Relaxed crystal structures

AlB31N32 (P-43m), relaxed in r2SCAN:
{"group": "P-43m", "cell": {"a": 7.272}, "sites": [["Al", "1a", 0, 0, 0], ["B", "1b", 0.5, 0.5, 0.5], ["B", "3c", 0, 0.5, 0.5], ["B", "3d", 0.5, 0, 0], ["B", "12i", 0.2539, 0.2539, 0.0028], ["B", "12i", 0.2505, 0.2505, 0.5007], ["N", "4e", 0.1393, 0.1393, 0.1393], ["N", "4e", 0.625, 0.625, 0.625], ["N", "12i", 0.3774, 0.3774, 0.1252], ["N", "12i", 0.1249, 0.1249, 0.6247]]}

AlB31N32 (P-43m), relaxed in HSE06:
{"group": "P-43m", "cell": {"a": 7.246}, "sites": [["Al", "1a", 0, 0, 0], ["B", "1b", 0.5, 0.5, 0.5], ["B", "3c", 0, 0.5, 0.5], ["B", "3d", 0.5, 0, 0], ["B", "12i", 0.254, 0.254, 0.0026], ["B", "12i", 0.2505, 0.2505, 0.5007], ["N", "4e", 0.1396, 0.1396, 0.1396], ["N", "4e", 0.625, 0.625, 0.625], ["N", "12i", 0.3775, 0.3775, 0.1253], ["N", "12i", 0.1249, 0.1249, 0.6247]]}

MnB31N32 (P-43m), relaxed in r2SCAN:
{"group": "P-43m", "cell": {"a": 7.285}, "sites": [["Mn", "1a", 0, 0, 0], ["B", "1b", 0.5, 0.5, 0.5], ["B", "3c", 0, 0.5, 0.5], ["B", "3d", 0.5, 0, 0], ["B", "12i", 0.2545, 0.2545, 0.0028], ["B", "12i", 0.2506, 0.2506, 0.5009], ["N", "4e", 0.1441, 0.1441, 0.1441], ["N", "4e", 0.625, 0.625, 0.625], ["N", "12i", 0.3781, 0.3781, 0.1253], ["N", "12i", 0.1249, 0.1249, 0.6246]]}

BeB31ON31 (R3m), relaxed in r2SCAN:
{"group": "R3m", "cell": {"a": 10.234, "c": 12.522}, "sites": [["Be", "3a", 0, 0, -0.0037], ["O", "3a", 0, 0, 0.1317], ["B", "3a", 0, 0, 0.5], ["B", "9b", -0.1669, -0.3338, 0.167], ["B", "9b", 0.1671, 0.3342, 0.3334], ["B", "9b", 0.0864, 0.1728, 0.169], ["B", "9b", -0.084, -0.168, -0.1657], ["B", "18c", 0.2507, 0.0016, -0.0012], ["B", "9b", -0.0839, -0.1678, 0.3333], ["B", "9b", -0.2502, -0.5004, 0.0003], ["B", "18c", 0.0838, -0.3335, 0.1667], ["N", "3a", 0, 0, 0.6251], ["N", "9b", -0.0876, -0.1752, -0.0433], ["N", "9b", -0.0833, -0.1666, 0.458], ["N", "9b", 0.0834, 0.1668, 0.2915], ["N", "9b", -0.1672, -0.3344, -0.2092], ["N", "18c", 0.4179, 0.0834, -0.0417], ["N", "9b", -0.1667, -0.3334, 0.2915], ["N", "9b", -0.2498, -0.4996, 0.1252], ["N", "18c", 0.0001, -0.249, 0.1251]]}

TiB31CN31 (R3m), relaxed in r2SCAN:
{"group": "R3m", "cell": {"a": 10.344, "c": 12.606}, "sites": [["Ti", "3a", 0, 0, -0.0039], ["C", "3a", 0, 0, 0.1393], ["B", "3a", 0, 0, 0.4996], ["B", "9b", -0.1667, -0.3334, 0.1667], ["B", "9b", 0.1665, 0.333, 0.333], ["B", "9b", 0.0849, 0.1698, 0.1687], ["B", "9b", -0.0864, -0.1728, -0.169], ["B", "18c", 0.2579, 0.002, -0.0001], ["B", "9b", -0.083, -0.166, 0.3333], ["B", "9b", -0.2508, -0.5016, 0], ["B", "18c", 0.0845, -0.3331, 0.1661], ["N", "3a", 0, 0, 0.6251], ["N", "9b", -0.0977, -0.1954, -0.0472], ["N", "9b", -0.0831, -0.1662, 0.4581], ["N", "9b", 0.0845, 0.169, 0.2933], ["N", "9b", -0.1679, -0.3358, -0.2103], ["N", "18c", 0.4206, 0.0839, -0.0417], ["N", "9b", -0.1666, -0.3332, 0.2915], ["N", "9b", -0.25, -0.5, 0.1255], ["N", "18c", 0, -0.2528, 0.125]]}

GaB31N32 (P-43m), relaxed in r2SCAN:
{"group": "P-43m", "cell": {"a": 7.281}, "sites": [["Ga", "1a", 0, 0, 0], ["B", "1b", 0.5, 0.5, 0.5], ["B", "3c", 0, 0.5, 0.5], ["B", "3d", 0.5, 0, 0], ["B", "12i", 0.2546, 0.2546, 0.0032], ["B", "12i", 0.2505, 0.2505, 0.501], ["N", "4e", 0.1422, 0.1422, 0.1422], ["N", "4e", 0.625, 0.625, 0.625], ["N", "12i", 0.3779, 0.3779, 0.1253], ["N", "12i", 0.1248, 0.1248, 0.6248]]}

GeB31CN31 (R3m), relaxed in r2SCAN:
{"group": "R3m", "cell": {"a": 10.31, "c": 12.632}, "sites": [["Ge", "3a", 0, 0, 0.0028], ["C", "3a", 0, 0, 0.1415], ["B", "3a", 0, 0, 0.5], ["B", "9b", -0.1666, -0.3332, 0.1665], ["B", "9b", 0.1666, 0.3332, 0.3338], ["B", "9b", 0.0844, 0.1688, 0.1709], ["B", "9b", -0.0857, -0.1714, -0.1698], ["B", "18c", 0.2562, 0.0009, -0.0002], ["B", "9b", -0.0831, -0.1662, 0.3342], ["B", "9b", -0.2504, -0.5008, -0.0002], ["B", "18c", 0.0839, -0.3332, 0.1663], ["N", "3a", 0, 0, 0.625], ["N", "9b", -0.0932, -0.1864, -0.0476], ["N", "9b", -0.0833, -0.1666, 0.4586], ["N", "9b", 0.0847, 0.1694, 0.2947], ["N", "9b", -0.1674, -0.3348, -0.2096], ["N", "18c", 0.4192, 0.0837, -0.0417], ["N", "9b", -0.1665, -0.333, 0.2916], ["N", "9b", -0.25, -0.5, 0.1248], ["N", "18c", -0.0001, -0.2521, 0.1251]]}
